Relaxed structures from a DFT study of these cases:
- a 2-atom Cu cluster on α-cristobalite SiO2(101) with 4.9 Si-CH3 per nm²
- a single Cu adatom on α-cristobalite SiO2(101) with 4.9 Si-CH3 per nm²
- a 3-atom Cu cluster on α-cristobalite SiO2(101) with 4.9 Si-CH3 per nm²
- a 4-atom Cu cluster on α-cristobalite SiO2(101) with 4.9 Si-CH3 per nm²
- a 5-atom Cu cluster on α-cristobalite SiO2(101) with 4.9 Si-CH3 per nm²
- a 6-atom Cu cluster on α-cristobalite SiO2(101) with 4.9 Si-CH3 per nm²

They can include metastable forms and reference structures, such as a clean host or a free molecule. Learned potentials proposed many of the starting structures, and made any amorphous part.

A slab (C8Cu3H32O56Si32, net moment 1 μB), relaxed in r2SCAN+rVV10 with the first 40 atoms held:
131
Lattice="12.8567 0 0 -2.0524 12.6918 0 0 0 27.8" pbc="T T F"
H 7.08 2.814 2
H 3.353 5.987 2
H -0.375 9.16 2
H 8.755 12.333 2
H 1.73 0.184 2.474
H 10.859 3.357 2.474
H 7.132 6.53 2.474
H 3.405 9.703 2.474
O 5.86 1.102 3.332
O 2.133 4.275 3.332
O 11.262 7.448 3.332
O 7.535 10.621 3.332
Si 6.589 2.542 3.355
Si 2.862 5.715 3.355
Si -0.866 8.888 3.355
Si 8.264 12.061 3.355
Si 2.254 0.294 3.843
O 9.266 0.518 3.774
Si 11.383 3.467 3.843
O 5.539 3.691 3.774
Si 7.656 6.64 3.843
O 1.812 6.864 3.774
Si 3.929 9.813 3.843
O 10.942 10.037 3.774
O 0 2.816 3.898
O 9.129 5.989 3.898
O 5.402 9.162 3.898
O 1.675 12.335 3.898
Si 5.232 0.017 4.345
O 2.383 1.84 4.29
Si 1.505 3.19 4.345
O 11.512 5.013 4.29
Si 10.634 6.363 4.345
O 7.785 8.186 4.29
Si 6.907 9.536 4.345
O 4.058 11.359 4.29
O 7.806 2.577 4.414
O 4.078 5.75 4.414
O 0.351 8.923 4.414
O 9.48 12.096 4.414
Si 9.103 1.719 4.841
Si 5.376 4.893 4.842
Si 1.65 8.067 4.84
Si 10.778 11.239 4.842
O 10.408 2.673 4.864
O 6.681 5.845 4.864
O 2.954 9.019 4.864
O -0.774 12.192 4.864
O 5.266 0.629 5.843
O 1.553 3.803 5.843
O 10.671 6.974 5.844
O 6.952 10.16 5.837
O 8.89 1.12 6.321
O 5.163 4.296 6.321
O 1.447 7.469 6.323
O 10.568 10.641 6.322
Si 4.734 0.365 7.344
O 0.261 2.091 7.347
Si 1.015 3.513 7.334
Si 10.12 6.7 7.334
O 5.666 8.451 7.332
Si 6.413 9.882 7.333
O 9.374 5.273 7.36
O 1.924 11.633 7.376
O -0.036 4.675 7.747
O 10.999 0.588 7.824
Si 9.534 1.266 7.792
O 3.708 1.538 7.766
O 7.264 3.756 7.833
Si 5.806 4.448 7.794
O 3.559 6.945 7.84
Si 2.102 7.628 7.79
O 9.099 7.866 7.77
O -0.18 10.106 7.829
Si -1.644 10.786 7.794
O 5.378 11.041 7.765
O 9.688 2.82 8.223
O 5.976 6.001 8.214
O 2.234 9.174 8.232
O -1.496 12.336 8.235
Si 12.489 0.975 8.345
Si 8.754 4.145 8.349
Si 5.058 7.337 8.344
O 5.952 0.394 8.41
O 2.207 3.558 8.426
O 11.34 6.722 8.409
O 7.622 9.908 8.41
Si 1.305 10.505 8.364
O 8.565 0.516 8.838
O 4.825 3.712 8.839
Si -0.187 5.891 8.799
O 1.115 6.853 8.819
O 10.239 10.032 8.834
Si 3.54 2.725 8.868
Si 8.938 9.066 8.857
Si 5.212 12.236 8.856
C 12.408 1.576 10.087
C 8.691 4.72 10.101
C 5.015 7.938 10.082
C 1.223 11.062 10.117
H 11.615 2.321 10.175
H 7.876 5.435 10.225
H 4.18 8.632 10.211
H 0.384 11.748 10.251
H 0.485 2.03 10.422
H 9.612 5.21 10.419
H 5.929 8.45 10.384
H 2.129 11.578 10.438
C 3.38 2.089 10.584
C -0.278 5.283 10.551
C 8.778 8.434 10.578
C 5.039 11.604 10.575
H 2.584 1.351 10.688
H 7.986 7.693 10.682
H 4.236 10.874 10.675
H 12.168 0.753 10.763
H 8.501 3.878 10.77
H 11.768 4.597 10.793
H 0.646 4.687 10.772
H 4.841 7.099 10.766
H 1.071 10.205 10.779
H 4.316 1.616 10.888
H 9.717 7.969 10.886
H 5.969 11.122 10.886
H -0.411 6.146 11.247
H 3.185 2.915 11.275
H 8.572 9.253 11.271
H 4.841 12.425 11.268
Cu 1.468 6.151 11.554
Cu 3.488 5.81 12.537
Cu 2.465 7.917 12.573

A slab (C8Cu3H32O56Si32, net moment 1 μB), relaxed in r2SCAN+rVV10 with the first 40 atoms held:
131
Lattice="12.8567 0 0 -2.0524 12.6918 0 0 0 27.8" pbc="T T F"
H 7.08 2.814 2
H 3.353 5.987 2
H -0.375 9.16 2
H 8.755 12.333 2
H 1.73 0.184 2.474
H 10.859 3.357 2.474
H 7.132 6.53 2.474
H 3.405 9.703 2.474
O 5.86 1.102 3.332
O 2.133 4.275 3.332
O 11.262 7.448 3.332
O 7.535 10.621 3.332
Si 6.589 2.542 3.355
Si 2.862 5.715 3.355
Si -0.866 8.888 3.355
Si 8.264 12.061 3.355
Si 2.254 0.294 3.843
O 9.266 0.518 3.774
Si 11.383 3.467 3.843
O 5.539 3.691 3.774
Si 7.656 6.64 3.843
O 1.812 6.864 3.774
Si 3.929 9.813 3.843
O 10.942 10.037 3.774
O 0 2.816 3.898
O 9.129 5.989 3.898
O 5.402 9.162 3.898
O 1.675 12.335 3.898
Si 5.232 0.017 4.345
O 2.383 1.84 4.29
Si 1.505 3.19 4.345
O 11.512 5.013 4.29
Si 10.634 6.363 4.345
O 7.785 8.186 4.29
Si 6.907 9.536 4.345
O 4.058 11.359 4.29
O 7.806 2.577 4.414
O 4.078 5.75 4.414
O 0.351 8.923 4.414
O 9.48 12.096 4.414
Si 9.103 1.72 4.842
Si 5.377 4.894 4.841
Si 1.648 8.066 4.842
Si 10.777 11.239 4.841
O 10.409 2.672 4.864
O 6.681 5.846 4.865
O 2.953 9.019 4.864
O -0.774 12.192 4.864
O 5.28 0.63 5.842
O 1.541 3.802 5.844
O 10.68 6.989 5.837
O 6.94 10.148 5.843
O 8.89 1.122 6.321
O 5.175 4.297 6.325
O 1.439 7.468 6.322
O 10.564 10.639 6.32
Si 4.742 0.342 7.333
Si 0.99 3.529 7.334
O 9.392 5.279 7.327
Si 10.139 6.709 7.331
Si 6.407 9.885 7.344
O 1.933 11.612 7.348
O 0.244 2.102 7.362
O 5.649 8.461 7.375
O 3.691 1.505 7.745
O 10.991 0.583 7.834
Si 9.532 1.276 7.794
O 7.286 3.774 7.844
Si 5.829 4.457 7.792
O -0.03 4.696 7.768
O 3.545 6.934 7.832
Si 2.083 7.614 7.795
O 9.104 7.868 7.764
O -0.184 10.108 7.825
Si -1.649 10.786 7.792
O 5.383 11.058 7.766
O 9.703 2.829 8.213
O 5.96 6.003 8.234
O 2.231 9.165 8.233
O -1.495 12.339 8.223
Si 8.787 4.166 8.343
Si 1.306 10.495 8.345
O 5.934 0.387 8.426
Si 12.48 0.973 8.35
O 2.211 3.554 8.407
O 11.347 6.735 8.41
Si 5.03 7.334 8.365
O 7.625 9.913 8.409
O 8.552 0.54 8.839
Si 3.538 2.719 8.798
O 4.842 3.68 8.822
O 1.107 6.863 8.835
O 10.238 10.035 8.837
Si -0.193 5.894 8.857
Si 8.938 9.062 8.856
Si 5.214 12.245 8.868
C 12.416 1.545 10.103
C 8.752 4.772 10.079
C 4.952 7.895 10.117
C 1.227 11.094 10.088
H 11.589 2.246 10.232
H 7.921 5.47 10.21
H 0.428 11.833 10.181
H 4.101 8.564 10.257
H 0.474 2.051 10.418
H 9.67 5.282 10.375
H 5.85 8.428 10.43
H 2.159 11.555 10.42
C 3.442 2.11 10.549
C -0.351 5.259 10.577
C 8.764 8.432 10.575
C 5.053 11.609 10.584
H 11.724 4.508 10.678
H 7.953 7.711 10.678
H 4.259 10.87 10.688
H 12.244 0.699 10.773
H 2.628 1.425 10.784
H 4.361 1.513 10.78
H 8.578 3.936 10.768
H 4.821 7.036 10.783
H 0.998 10.268 10.764
H 0.594 4.806 10.887
H 9.69 7.941 10.883
H 5.99 11.138 10.89
H 3.305 2.968 11.25
H -0.569 6.074 11.271
H 8.577 9.255 11.268
H 4.856 12.435 11.274
Cu 5.196 3.018 11.507
Cu 7.205 2.66 12.51
Cu 6.192 4.773 12.545

A slab (C8Cu3H32O56Si32, net moment 1 μB), relaxed in r2SCAN+rVV10 with the first 40 atoms held:
131
Lattice="12.8567 0 0 -2.0524 12.6918 0 0 0 27.8" pbc="T T F"
H 7.08 2.814 2
H 3.353 5.987 2
H -0.375 9.16 2
H 8.755 12.333 2
H 1.73 0.184 2.474
H 10.859 3.357 2.474
H 7.132 6.53 2.474
H 3.405 9.703 2.474
O 5.86 1.102 3.332
O 2.133 4.275 3.332
O 11.262 7.448 3.332
O 7.535 10.621 3.332
Si 6.589 2.542 3.355
Si 2.862 5.715 3.355
Si -0.866 8.888 3.355
Si 8.264 12.061 3.355
Si 2.254 0.294 3.843
O 9.266 0.518 3.774
Si 11.383 3.467 3.843
O 5.539 3.691 3.774
Si 7.656 6.64 3.843
O 1.812 6.864 3.774
Si 3.929 9.813 3.843
O 10.942 10.037 3.774
O 0 2.816 3.898
O 9.129 5.989 3.898
O 5.402 9.162 3.898
O 1.675 12.335 3.898
Si 5.232 0.017 4.345
O 2.383 1.84 4.29
Si 1.505 3.19 4.345
O 11.512 5.013 4.29
Si 10.634 6.363 4.345
O 7.785 8.186 4.29
Si 6.907 9.536 4.345
O 4.058 11.359 4.29
O 7.806 2.577 4.414
O 4.078 5.75 4.414
O 0.351 8.923 4.414
O 9.48 12.096 4.414
Si 9.103 1.72 4.844
Si 5.376 4.892 4.842
Si 1.647 8.065 4.844
Si 10.777 11.239 4.842
O 10.408 2.674 4.866
O 6.681 5.845 4.866
O 2.954 9.015 4.87
O -0.774 12.192 4.866
O 5.271 0.641 5.838
O 1.567 3.802 5.84
O 10.668 6.986 5.837
O 6.96 10.17 5.835
O 8.894 1.129 6.328
O 5.156 4.295 6.32
O 1.441 7.472 6.34
O 10.569 10.635 6.32
Si 4.74 0.383 7.342
Si 1.042 3.558 7.343
Si 10.157 6.744 7.346
O 5.673 8.464 7.322
Si 6.42 9.896 7.331
O 0.251 2.157 7.409
O 9.442 5.303 7.434
O 1.928 11.65 7.363
O 0.031 4.768 7.713
O 11.012 0.604 7.822
Si 9.545 1.279 7.798
O 3.714 1.553 7.772
O 7.299 3.785 7.779
Si 5.829 4.454 7.779
Si 2.123 7.66 7.786
O 9.127 7.904 7.772
O -0.178 10.119 7.832
Si -1.638 10.811 7.788
O 5.381 11.053 7.761
O 3.572 6.968 7.854
O 9.7 2.831 8.239
O 5.989 6.009 8.196
O 2.236 9.2 8.236
O -1.469 12.37 8.187
Si 5.085 7.35 8.346
O 5.96 0.409 8.406
Si 12.497 0.992 8.361
O 2.251 3.606 8.415
Si 8.768 4.159 8.368
O 11.414 6.825 8.373
O 7.624 9.923 8.415
Si 1.303 10.536 8.363
O 8.576 0.523 8.843
O 4.876 3.707 8.841
Si -0.193 5.908 8.831
O 10.238 10.089 8.845
Si 3.565 2.749 8.87
O 1.159 6.882 8.887
Si 8.952 9.099 8.865
Si 5.218 12.247 8.856
C 12.417 1.498 10.132
C 8.614 4.69 10.128
C 5.086 7.953 10.082
C 1.225 11.114 10.108
H 7.782 5.391 10.226
H 4.267 8.658 10.243
H 0.387 11.803 10.229
H 11.587 2.189 10.287
H 6.017 8.462 10.339
H 2.132 11.633 10.42
H 0.472 1.987 10.475
H 11.595 4.478 10.48
C -0.448 5.207 10.51
H 9.509 5.18 10.513
C 3.388 2.128 10.589
C 8.809 8.454 10.582
C 5.035 11.618 10.575
H 2.586 1.397 10.696
Cu 1.89 7.016 10.73
H 8.058 7.671 10.68
H 4.221 10.901 10.68
H 12.244 0.622 10.762
H 8.397 3.828 10.762
H 4.935 7.126 10.782
H 1.073 10.267 10.785
H 4.319 1.654 10.908
H 0.449 4.693 10.868
H 9.771 8.038 10.891
H 5.958 11.124 10.889
H -0.706 5.976 11.243
H 3.19 2.964 11.267
H 8.559 9.257 11.279
H 4.85 12.445 11.264
Cu 3.007 5.949 12.414
Cu 2.101 8.084 12.711

A slab (C8Cu3H32O56Si32, net moment 1 μB), relaxed in r2SCAN+rVV10 with the first 40 atoms held:
131
Lattice="12.8567 0 0 -2.0524 12.6918 0 0 0 27.8" pbc="T T F"
H 7.08 2.814 2
H 3.353 5.987 2
H -0.375 9.16 2
H 8.755 12.333 2
H 1.73 0.184 2.474
H 10.859 3.357 2.474
H 7.132 6.53 2.474
H 3.405 9.703 2.474
O 5.86 1.102 3.332
O 2.133 4.275 3.332
O 11.262 7.448 3.332
O 7.535 10.621 3.332
Si 6.589 2.542 3.355
Si 2.862 5.715 3.355
Si -0.866 8.888 3.355
Si 8.264 12.061 3.355
Si 2.254 0.294 3.843
O 9.266 0.518 3.774
Si 11.383 3.467 3.843
O 5.539 3.691 3.774
Si 7.656 6.64 3.843
O 1.812 6.864 3.774
Si 3.929 9.813 3.843
O 10.942 10.037 3.774
O 0 2.816 3.898
O 9.129 5.989 3.898
O 5.402 9.162 3.898
O 1.675 12.335 3.898
Si 5.232 0.017 4.345
O 2.383 1.84 4.29
Si 1.505 3.19 4.345
O 11.512 5.013 4.29
Si 10.634 6.363 4.345
O 7.785 8.186 4.29
Si 6.907 9.536 4.345
O 4.058 11.359 4.29
O 7.806 2.577 4.414
O 4.078 5.75 4.414
O 0.351 8.923 4.414
O 9.48 12.096 4.414
Si 9.102 1.72 4.844
Si 5.375 4.893 4.841
Si 1.648 8.066 4.843
Si 10.778 11.238 4.841
O 10.41 2.669 4.869
O 6.68 5.847 4.865
O 2.954 9.019 4.866
O -0.774 12.191 4.867
O 5.269 0.64 5.839
O 1.549 3.807 5.841
O 10.676 7.004 5.832
O 6.974 10.136 5.842
O 8.895 1.14 6.345
O 5.168 4.285 6.317
O 1.432 7.474 6.325
O 10.558 10.637 6.319
Si 4.73 0.399 7.341
Si 1.005 3.553 7.34
O 9.378 5.306 7.314
Si 10.135 6.733 7.329
Si 6.435 9.919 7.344
O 0.235 2.132 7.362
O 5.613 8.537 7.434
O 1.937 11.661 7.398
O -0.021 4.729 7.747
O 5.459 11.164 7.682
Si 9.557 1.335 7.8
O 3.717 1.577 7.761
O 7.271 3.788 7.844
Si 5.809 4.477 7.787
O 3.541 6.951 7.827
Si 2.079 7.635 7.796
O 9.103 7.894 7.774
O -0.172 10.125 7.806
Si -1.637 10.801 7.782
O 10.993 0.623 7.884
O 9.686 2.878 8.249
O 5.981 6.043 8.16
O 2.244 9.19 8.219
O -1.487 12.358 8.194
Si 8.755 4.222 8.349
O 5.959 0.443 8.401
Si 12.51 1 8.368
O 2.207 3.58 8.425
O 11.343 6.754 8.407
Si 5.025 7.343 8.364
O 7.639 9.949 8.423
Si 1.308 10.514 8.359
O 4.82 3.767 8.841
O 1.1 6.896 8.845
O 10.258 10.058 8.841
Si 5.195 12.262 8.834
O 8.551 0.608 8.898
Si 3.544 2.763 8.867
Si -0.193 5.912 8.852
Si 8.954 9.092 8.867
C 12.5 1.551 10.122
C 8.697 4.885 10.062
H 7.895 5.623 10.124
C 4.948 7.799 10.15
C 1.204 11.055 10.118
H 0.388 11.771 10.235
H 11.707 2.283 10.289
H 4.081 8.434 10.342
H 0.588 2.007 10.42
H 9.627 5.37 10.359
H 4.263 10.692 10.439
H 5.835 8.332 10.492
H 2.118 11.531 10.476
C 5.005 11.492 10.49
C 3.413 2.117 10.582
C -0.368 5.263 10.565
C 8.783 8.494 10.598
H 2.678 1.319 10.683
Cu 8.67 1.384 10.723
H 11.675 4.545 10.664
H 7.957 7.799 10.732
H 12.3 0.709 10.788
H 8.478 4.091 10.786
H 4.839 6.896 10.755
H 0.99 10.2 10.763
H 5.949 11.051 10.819
H 4.387 1.729 10.897
H 0.557 4.764 10.865
H 9.7 7.988 10.907
H 4.686 12.214 11.247
H 3.146 2.918 11.275
H -0.548 6.08 11.267
H 8.63 9.343 11.268
Cu 7.306 2.277 12.338
Cu 9.574 1.876 12.727

A slab (C8Cu3H32O56Si32, net moment 1 μB), relaxed in PBEsol with the first 40 atoms held:
131
Lattice="12.8567 0 0 -2.0524 12.6918 0 0 0 27.8" pbc="T T F"
H 7.08 2.814 2
H 3.353 5.987 2
H -0.375 9.16 2
H 8.755 12.333 2
H 1.73 0.184 2.474
H 10.859 3.357 2.474
H 7.132 6.53 2.474
H 3.405 9.703 2.474
O 5.86 1.102 3.332
O 2.133 4.275 3.332
O 11.262 7.448 3.332
O 7.535 10.621 3.332
Si 6.589 2.542 3.355
Si 2.862 5.715 3.355
Si -0.866 8.888 3.355
Si 8.264 12.061 3.355
Si 2.254 0.294 3.843
O 9.266 0.518 3.774
Si 11.383 3.467 3.843
O 5.539 3.691 3.774
Si 7.656 6.64 3.843
O 1.812 6.864 3.774
Si 3.929 9.813 3.843
O 10.942 10.037 3.774
O 0 2.816 3.898
O 9.129 5.989 3.898
O 5.402 9.162 3.898
O 1.675 12.335 3.898
Si 5.232 0.017 4.345
O 2.383 1.84 4.29
Si 1.505 3.19 4.345
O 11.512 5.013 4.29
Si 10.634 6.363 4.345
O 7.785 8.186 4.29
Si 6.907 9.536 4.345
O 4.058 11.359 4.29
O 7.806 2.577 4.414
O 4.078 5.75 4.414
O 0.351 8.923 4.414
O 9.48 12.096 4.414
Si 9.107 1.719 4.856
O 10.416 2.674 4.882
Si 5.38 4.894 4.851
O 6.688 5.848 4.883
Si 1.652 8.065 4.856
O 2.96 9.021 4.882
Si 10.78 11.238 4.854
O -0.768 12.194 4.882
O 5.276 0.624 5.856
O 1.543 3.795 5.858
O 10.673 6.971 5.854
O 6.941 10.142 5.856
O 8.894 1.129 6.347
O 5.166 4.297 6.341
O 1.444 7.473 6.348
O 10.566 10.645 6.344
Si 4.748 0.336 7.359
O 0.25 2.093 7.395
Si 1 3.524 7.36
O 9.401 5.27 7.408
Si 10.147 6.705 7.365
O 5.656 8.45 7.409
Si 6.415 9.879 7.367
O 1.94 11.6 7.385
Si 9.54 1.274 7.829
O 3.689 1.497 7.784
O 7.291 3.751 7.848
Si 5.834 4.453 7.81
O -0.03 4.692 7.797
Si 2.093 7.613 7.829
O 9.105 7.871 7.789
Si -1.64 10.787 7.824
O 5.377 11.049 7.793
O 11 0.569 7.87
O 3.556 6.919 7.868
O -0.177 10.091 7.858
O 9.715 2.822 8.284
O 5.987 5.998 8.272
O 2.25 9.161 8.295
O -1.473 12.339 8.277
Si 12.488 0.971 8.402
O 2.217 3.555 8.447
Si 8.773 4.152 8.412
O 11.365 6.758 8.441
Si 5.042 7.325 8.414
O 7.631 9.922 8.445
Si 1.309 10.491 8.399
O 5.943 0.393 8.457
Si 3.552 2.719 8.842
O 8.565 0.529 8.883
O 4.854 3.686 8.858
Si -0.185 5.892 8.895
O 1.126 6.854 8.884
Si 8.945 9.062 8.894
O 10.249 10.04 8.884
Si 5.218 12.235 8.904
C 1.224 11.088 10.146
C 12.425 1.541 10.158
C 8.664 4.71 10.165
C 4.976 7.869 10.176
H 0.443 11.86 10.228
H 11.629 2.292 10.276
H 7.889 5.487 10.258
H 4.126 8.549 10.331
H 0.515 1.997 10.487
H 9.609 5.121 10.547
H 5.891 8.396 10.482
H 2.178 11.515 10.491
C 3.461 2.134 10.608
C -0.368 5.271 10.623
C 8.773 8.436 10.62
C 5.05 11.623 10.633
H 11.674 4.539 10.723
H 7.949 7.716 10.729
H 12.196 0.694 10.823
H 4.411 1.547 10.822
H 8.355 3.868 10.814
H 4.846 6.997 10.838
H 0.954 10.258 10.818
H 4.231 10.898 10.753
H 2.647 1.441 10.868
H 0.567 4.788 10.945
H 9.704 7.934 10.924
H 5.985 11.133 10.945
H 3.303 3.041 11.273
H -0.567 6.107 11.31
H 8.598 9.272 11.315
H 4.873 12.474 11.315
Cu 5.027 2.91 11.813
Cu 7.087 2.622 12.733
Cu 5.957 4.66 12.922

A slab (C8Cu3H32O56Si32, net moment 1 μB), relaxed in rev-vdW-DF2 with the first 40 atoms held:
131
Lattice="12.8567 0 0 -2.0524 12.6918 0 0 0 27.8" pbc="T T F"
H 7.08 2.814 2
H 3.353 5.987 2
H -0.375 9.16 2
H 8.755 12.333 2
H 1.73 0.184 2.474
H 10.859 3.357 2.474
H 7.132 6.53 2.474
H 3.405 9.703 2.474
O 5.86 1.102 3.332
O 2.133 4.275 3.332
O 11.262 7.448 3.332
O 7.535 10.621 3.332
Si 6.589 2.542 3.355
Si 2.862 5.715 3.355
Si -0.866 8.888 3.355
Si 8.264 12.061 3.355
Si 2.254 0.294 3.843
O 9.266 0.518 3.774
Si 11.383 3.467 3.843
O 5.539 3.691 3.774
Si 7.656 6.64 3.843
O 1.812 6.864 3.774
Si 3.929 9.813 3.843
O 10.942 10.037 3.774
O 0 2.816 3.898
O 9.129 5.989 3.898
O 5.402 9.162 3.898
O 1.675 12.335 3.898
Si 5.232 0.017 4.345
O 2.383 1.84 4.29
Si 1.505 3.19 4.345
O 11.512 5.013 4.29
Si 10.634 6.363 4.345
O 7.785 8.186 4.29
Si 6.907 9.536 4.345
O 4.058 11.359 4.29
O 7.806 2.577 4.414
O 4.078 5.75 4.414
O 0.351 8.923 4.414
O 9.48 12.096 4.414
Si 9.104 1.716 4.861
O 10.417 2.672 4.891
Si 5.378 4.891 4.858
O 6.689 5.848 4.892
Si 1.65 8.062 4.86
O 2.961 9.02 4.891
Si 10.778 11.235 4.86
O -0.766 12.193 4.892
O 5.282 0.634 5.856
O 1.543 3.807 5.857
O 10.68 6.989 5.852
O 6.944 10.153 5.856
O 8.879 1.107 6.345
O 5.16 4.28 6.345
O 1.429 7.451 6.345
O 10.554 10.624 6.344
Si 4.738 0.343 7.356
O 0.247 2.087 7.386
Si 0.986 3.529 7.356
O 9.39 5.265 7.363
Si 10.133 6.708 7.355
O 5.649 8.447 7.398
Si 6.403 9.885 7.364
O 1.934 11.599 7.372
O 11.001 0.536 7.849
Si 9.542 1.254 7.822
O 3.669 1.504 7.769
Si 5.837 4.433 7.815
O -0.057 4.692 7.79
O 3.555 6.884 7.85
Si 2.093 7.591 7.822
O 9.078 7.867 7.785
O -0.174 10.059 7.842
Si -1.638 10.764 7.82
O 5.356 11.054 7.786
O 7.293 3.72 7.852
O 9.738 2.811 8.256
O 6.002 5.986 8.264
O 2.271 9.148 8.269
O -1.457 12.322 8.261
Si 12.49 0.95 8.385
Si 8.787 4.14 8.383
Si 5.042 7.308 8.398
Si 1.316 10.472 8.38
O 5.924 0.402 8.472
O 2.2 3.57 8.453
O 11.336 6.752 8.456
O 7.614 9.929 8.455
Si 3.533 2.72 8.841
O 8.561 0.528 8.89
O 4.849 3.678 8.87
Si -0.202 5.889 8.9
O 1.115 6.853 8.886
Si 8.929 9.058 8.898
O 10.246 10.026 8.888
Si 5.205 12.237 8.91
C 8.71 4.722 10.136
C 1.215 11.052 10.139
C 12.401 1.506 10.152
C 4.943 7.853 10.165
H 0.42 11.806 10.232
H 11.589 2.237 10.272
H 7.883 5.438 10.258
H 4.101 8.548 10.296
H 0.474 1.975 10.502
H 9.635 5.213 10.464
H 5.856 8.361 10.505
H 2.156 11.493 10.496
C 3.426 2.102 10.599
C -0.359 5.253 10.631
C 8.76 8.426 10.628
C 5.053 11.597 10.636
H 11.706 4.5 10.737
H 7.951 7.691 10.734
H 4.249 10.857 10.748
H 12.18 0.645 10.802
H 2.618 1.394 10.822
H 4.37 1.53 10.827
H 8.508 3.871 10.808
H 4.775 6.982 10.818
H 0.96 10.208 10.797
H 0.593 4.794 10.939
H 9.699 7.944 10.938
H 5.999 11.118 10.932
H 3.255 2.977 11.284
H -0.573 6.079 11.325
H 8.563 9.258 11.321
H 4.867 12.431 11.333
Cu 5.097 2.931 11.823
Cu 7.148 2.589 12.805
Cu 6.029 4.704 12.941

A slab (C8Cu3H32O56Si32, net moment 1 μB), relaxed in PBEsol with the first 40 atoms held:
131
Lattice="12.8567 0 0 -2.0524 12.6918 0 0 0 27.8" pbc="T T F"
H 7.08 2.814 2
H 3.353 5.987 2
H -0.375 9.16 2
H 8.755 12.333 2
H 1.73 0.184 2.474
H 10.859 3.357 2.474
H 7.132 6.53 2.474
H 3.405 9.703 2.474
O 5.86 1.102 3.332
O 2.133 4.275 3.332
O 11.262 7.448 3.332
O 7.535 10.621 3.332
Si 6.589 2.542 3.355
Si 2.862 5.715 3.355
Si -0.866 8.888 3.355
Si 8.264 12.061 3.355
Si 2.254 0.294 3.843
O 9.266 0.518 3.774
Si 11.383 3.467 3.843
O 5.539 3.691 3.774
Si 7.656 6.64 3.843
O 1.812 6.864 3.774
Si 3.929 9.813 3.843
O 10.942 10.037 3.774
O 0 2.816 3.898
O 9.129 5.989 3.898
O 5.402 9.162 3.898
O 1.675 12.335 3.898
Si 5.232 0.017 4.345
O 2.383 1.84 4.29
Si 1.505 3.19 4.345
O 11.512 5.013 4.29
Si 10.634 6.363 4.345
O 7.785 8.186 4.29
Si 6.907 9.536 4.345
O 4.058 11.359 4.29
O 7.806 2.577 4.414
O 4.078 5.75 4.414
O 0.351 8.923 4.414
O 9.48 12.096 4.414
Si 9.106 1.719 4.855
O 10.414 2.676 4.881
Si 5.379 4.892 4.853
O 6.688 5.847 4.881
Si 1.65 8.065 4.856
O 2.96 9.017 4.884
Si 10.78 11.239 4.854
O -0.768 12.194 4.88
O 10.666 6.977 5.85
O 6.956 10.158 5.848
O 5.268 0.631 5.852
O 1.562 3.794 5.852
O 8.896 1.136 6.349
O 5.16 4.302 6.342
O 10.571 10.644 6.343
O 1.44 7.478 6.363
Si 4.744 0.379 7.366
O 0.25 2.152 7.448
Si 1.047 3.554 7.367
Si 10.162 6.739 7.369
O 5.669 8.456 7.365
Si 6.421 9.89 7.356
O 1.925 11.645 7.405
O 9.445 5.297 7.474
O 0.033 4.769 7.739
Si 9.547 1.281 7.829
O 3.714 1.553 7.797
O 7.303 3.776 7.813
Si 5.833 4.457 7.81
Si 2.126 7.664 7.818
O 9.125 7.903 7.796
Si -1.638 10.816 7.821
O 5.378 11.053 7.783
O 11.014 0.595 7.857
O 3.571 6.954 7.882
O -0.178 10.112 7.871
O -1.459 12.372 8.245
O 9.711 2.831 8.293
O 6.001 6.01 8.252
O 2.248 9.203 8.285
O 5.965 0.416 8.438
Si 12.495 0.994 8.415
O 2.257 3.612 8.444
Si 8.768 4.158 8.422
O 11.42 6.834 8.403
Si 5.079 7.347 8.401
O 7.623 9.928 8.449
Si 1.3 10.537 8.419
O 8.582 0.523 8.883
Si 3.569 2.745 8.906
O 4.884 3.706 8.882
Si -0.194 5.902 8.872
O 1.162 6.886 8.935
Si 8.952 9.094 8.902
O 10.24 10.091 8.887
Si 5.221 12.242 8.891
C 5.054 7.931 10.145
C 12.409 1.497 10.189
C 8.611 4.683 10.186
C 1.227 11.096 10.172
H 11.614 2.245 10.331
H 7.801 5.424 10.277
H 4.271 8.693 10.286
H 0.402 11.814 10.3
H 6.017 8.371 10.447
H 2.158 11.585 10.495
H 0.496 1.927 10.554
C 3.385 2.144 10.636
H 11.573 4.501 10.555
H 9.53 5.132 10.588
C -0.447 5.219 10.562
C 8.802 8.458 10.626
C 5.038 11.62 10.617
H 8.033 7.679 10.726
H 4.199 10.918 10.729
H 12.163 0.622 10.812
H 2.567 1.419 10.751
H 8.346 3.816 10.812
Cu 1.854 7.028 10.766
H 4.811 7.098 10.833
H 1.053 10.232 10.841
H 0.456 4.694 10.916
H 9.766 8.028 10.938
H 5.958 11.099 10.925
H 4.319 1.658 10.961
H 3.197 3.002 11.306
H -0.678 6.013 11.293
H 8.56 9.276 11.322
H 4.879 12.461 11.309
Cu 2.941 5.955 12.466
Cu 2.042 8.095 12.752
